Relaxed surfaces of TbYLi2Te4 (Cm)

Miller indices refer to the conventional cell with roughly a = 14.2 Å, b = 4.3 Å, c = 7.5 Å, beta = 100.5°. A slab's termination, or an adsorbate's site, needn't be the most stable one. Unless it was free, the lattice is the bulk crystal's, which may come from another functional.

A (001) slab (4 Li, 2 Tb, 8 Te and 2 Y atoms), relaxed in r2SCAN+rVV10 with the first 6 atoms held:
16
Lattice="4.3401 0 0 -2.17 7.1567 0 0 0 29.1056" pbc="T T F"
Li 0 1.126 12.391
Te 0 6.506 13.225
Li 2.17 4.725 14.053
Te 0 2.639 15.052
Y 2.17 0.696 15.908
Te 2.17 5.855 16.9
Te 0 3.798 7.737
Y 2.17 2.087 8.823
Te 2.17 7.126 9.421
Tb 0 5.206 10.481
Te 2.17 3.272 11.511
Tb 0 3.877 17.969
Te 2.17 1.873 18.788
Li 2.17 6.753 19.6
Te 0 5.245 20.649
Li 2.17 3.715 20.894

A (010) slab (10 Li, 5 Tb, 20 Te and 5 Y atoms), relaxed in r2SCAN+rVV10:
40
Lattice="7.4771 0 0 2.4969 14.094 0 0 0 24.0602" pbc="T T F"
Te 3.731 0.002 7.341
Te 6.522 3.393 7.492
Te 3.418 10.737 7.485
Te 1.27 7.03 7.63
Tb 1.397 1.745 7.977
Y 8.539 12.351 7.979
Li 3.561 5.575 8.06
Li 6.482 8.485 8.067
Li 5.076 1.754 9.427
Li 4.877 12.344 9.484
Y 7.471 5.263 9.717
Tb 2.517 8.84 9.704
Te 4.997 7.053 9.835
Te 7.458 0.009 9.945
Te 2.678 3.564 9.866
Te 7.289 10.516 9.871
Tb 1.434 1.858 12.03
Te 6.35 3.526 12.03
Li 3.931 5.524 12.03
Te 1.259 7.046 12.03
Li 6.079 8.57 12.03
Te 3.619 10.591 12.03
Y 8.532 12.228 12.03
Te 6.223 14.078 12.03
Te 7.458 0.009 14.115
Te 2.678 3.564 14.195
Te 4.997 7.053 14.225
Te 7.289 10.516 14.189
Y 7.471 5.263 14.344
Tb 2.517 8.84 14.356
Li 5.076 1.754 14.633
Li 4.877 12.344 14.576
Li 3.561 5.575 16
Li 6.482 8.485 15.993
Tb 1.397 1.745 16.083
Y 8.539 12.351 16.081
Te 1.27 7.03 16.431
Te 6.522 3.393 16.568
Te 3.418 10.737 16.575
Te 3.731 0.002 16.719

A (31-1) slab (8 Li, 4 Tb, 16 Te and 4 Y atoms), relaxed in r2SCAN+rVV10 with the first 16 atoms held:
32
Lattice="8.6454 0 0 -4.2976 8.6427 0 0 0 24.8379" pbc="T T F"
Tb 2.24 2.163 10.836
Li -2.04 6.574 10.751
Te 8.643 -0.001 10.891
Te -0.002 4.296 10.917
Te 4.348 4.351 10.859
Y 2.109 6.478 10.943
Te 0.027 8.64 10.889
Li 6.388 2.069 11.027
Li 4.436 0.105 13.811
Te 6.504 2.171 13.95
Tb 4.419 4.336 13.896
Te -2.118 6.524 13.919
Y 8.586 0.008 14.003
Te 2.176 2.172 13.952
Te 2.177 6.47 13.978
Li -0.078 4.242 14.087
Te 6.5 2.139 7.607
Te -2.129 6.546 7.652
Te 2.088 2.182 7.786
Te 2.197 6.423 7.832
Tb 4.303 8.641 7.923
Y -0.129 4.319 7.969
Li 4.556 4.44 7.961
Li 0.099 8.533 8.052
Li 6.418 2.283 16.787
Y 2.215 2.173 16.924
Li 1.963 6.377 16.877
Tb -1.996 6.497 16.867
Te 4.316 4.391 17.012
Te -4.216 8.641 17.051
Te 4.316 0.043 17.234
Te 0.009 4.269 17.185

A (101) slab (8 Li, 4 Tb, 16 Te and 4 Y atoms), relaxed in r2SCAN+rVV10 with the first 16 atoms held:
32
Lattice="4.3401 0 0 0 17.2662 0 0 0 24.6316" pbc="T T F"
Y 0 13.027 10.742
Li 0 0.196 10.782
Te 2.17 2.16 10.792
Li 0 4.123 10.795
Te 2.17 6.433 10.777
Tb 0 8.56 10.838
Te 2.17 10.796 10.787
Te 2.17 15.149 10.796
Te 0 0.003 13.839
Y 2.17 2.234 13.793
Te 0 4.356 13.848
Li 2.17 6.669 13.833
Te 0 8.633 13.843
Li 2.17 10.596 13.847
Te 0 12.907 13.828
Tb 2.17 15.033 13.89
Te 0 4.277 7.395
Te 0 0.024 7.576
Te 0 8.513 7.696
Y 2.17 6.448 7.837
Te 0 12.982 7.753
Tb 2.17 1.981 7.876
Li 2.17 11.346 7.931
Li 2.17 14.791 7.945
Li 0 13.271 16.683
Li 0 16.719 16.694
Tb 0 4.349 16.783
Y 0 8.816 16.762
Te 2.17 2.276 16.928
Te 2.17 15.08 16.883
Te 2.17 10.769 17.058
Te 2.17 6.527 17.231
